Relaxed structures: BaB2SiS6

In BaB2SiS6, every Ba atom was replaced by Ca or Sr. Each began in the structure of BaB2SiS6, and the atoms and the lattice relaxed within its symmetry.

BaB2SiS6 (P1), relaxed in r2SCAN (our DFT code):
10
Lattice="5.7947 -0.0002 -0.0033 -1.0869 5.8214 -0.0086 -0.9304 -1.4612 5.7409" pbc="T T T"
S 1.059 3.061 0.897
B 2.859 2.433 1.129
S 2.881 0.552 1.577
S 3.992 3.535 2.269
B 0.035 2.909 2.491
S -0.084 1.084 3.164
Si 1.86 0.319 3.433
S 0.711 4.064 3.945
S 2.883 1.139 5.142
Ba 3.748 4.307 5.684

BaB2SiS6 (P1), relaxed in vdW-DF3-opt1 (Quantum ESPRESSO):
10
Lattice="5.7426 0.0007 -0.0053 -1.0762 5.7544 -0.0016 -0.9243 -1.4382 5.6786" pbc="T T T"
S 1.03 3.04 0.871
B 2.832 2.421 1.114
S 2.86 0.532 1.522
S 3.94 3.522 2.274
B 0.025 2.874 2.479
S -0.118 1.042 3.121
Si 1.85 0.308 3.397
S 0.729 3.983 3.943
S 2.885 1.165 5.09
Ba 3.725 4.284 5.624

CaB2SiS6 (P1), relaxed in PBEsol (our DFT code):
10
Lattice="5.6045 0.0522 0.1371 -0.9981 5.5795 -0.0956 -0.7739 -1.4719 5.6488" pbc="T T T"
Ca 0.201 -0.083 0.334
S 1.009 2.908 0.796
B 2.824 2.378 1.078
S 2.897 0.49 1.502
S 3.838 3.487 2.275
B 0.026 2.783 2.411
S -0.047 0.975 3.049
Si 1.924 0.295 3.419
S 0.689 3.831 3.905
S 3.032 1.113 5.072

CaB2SiS6 (P1), relaxed in vdW-DF3-opt1 (Quantum ESPRESSO):
10
Lattice="5.6101 0.0517 0.1396 -0.9995 5.577 -0.1006 -0.772 -1.4758 5.651" pbc="T T T"
Ca -0.813 5.491 0.216
S 1.005 2.903 0.792
B 2.825 2.381 1.08
S 2.902 0.483 1.491
S 3.836 3.485 2.294
B 0.026 2.777 2.414
S -0.043 0.961 3.046
Si 1.937 0.292 3.419
S 0.702 3.822 3.913
S 3.042 1.129 5.073

SrB2SiS6 (P1), relaxed in PBEsol (our DFT code):
10
Lattice="5.6606 0.0155 0.0329 -1.0459 5.6649 -0.0421 -0.8767 -1.4519 5.6214" pbc="T T T"
Sr -1.024 5.627 0.022
S 1.014 2.974 0.823
B 2.813 2.39 1.085
S 2.845 0.501 1.48
S 3.88 3.498 2.253
B 0.025 2.824 2.433
S -0.102 1.003 3.057
Si 1.862 0.291 3.368
S 0.703 3.902 3.91
S 2.933 1.128 5.039

SrB2SiS6 (P1), relaxed in vdW-DF3-opt1 (Quantum ESPRESSO):
10
Lattice="5.669 0.0182 0.0333 -1.0448 5.6644 -0.0354 -0.8783 -1.4456 5.6225" pbc="T T T"
Sr -1.028 5.634 0.012
S 1.011 2.979 0.826
B 2.816 2.398 1.091
S 2.851 0.502 1.475
S 3.882 3.506 2.27
B 0.025 2.824 2.443
S -0.101 0.993 3.059
Si 1.872 0.291 3.37
S 0.718 3.897 3.926
S 2.94 1.149 5.039

SrB2SiS6 (P1), held on the lattice of BaB2SiS6, relaxed in r2SCAN (our DFT code):
10
Lattice="5.7943 0.0003 -0.0032 -1.0864 5.8214 -0.009 -0.9303 -1.4616 5.7414" pbc="T T T"
Sr -1.075 5.788 0.073
S 1.052 3.05 0.881
B 2.863 2.434 1.107
S 2.877 0.543 1.554
S 3.987 3.549 2.239
B 0.026 2.913 2.483
S -0.081 1.082 3.136
Si 1.866 0.314 3.429
S 0.658 4.064 3.962
S 2.907 1.129 5.132

SrB2SiS6 (P1), held on the lattice of BaB2SiS6, relaxed in PBEsol (our DFT code):
10
Lattice="5.7283 -0.0034 -0.0077 -1.0776 5.7483 -0.0112 -0.9233 -1.4457 5.6688" pbc="T T T"
Sr -1.059 5.726 0.064
S 1.025 3.017 0.85
B 2.828 2.41 1.085
S 2.847 0.519 1.498
S 3.929 3.523 2.227
B 0.016 2.872 2.458
S -0.116 1.044 3.084
Si 1.846 0.3 3.383
S 0.66 3.982 3.94
S 2.9 1.134 5.072

SrB2SiS6 (P1), held on the lattice of BaB2SiS6, relaxed in vdW-DF3-opt1 (Quantum ESPRESSO):
10
Lattice="5.7432 0.0005 -0.0056 -1.0766 5.7548 -0.0014 -0.9246 -1.438 5.678" pbc="T T T"
Sr -1.063 5.735 0.06
S 1.024 3.027 0.857
B 2.837 2.422 1.095
S 2.856 0.523 1.497
S 3.936 3.537 2.248
B 0.017 2.878 2.472
S -0.114 1.039 3.093
Si 1.858 0.305 3.392
S 0.675 3.985 3.964
S 2.912 1.159 5.082
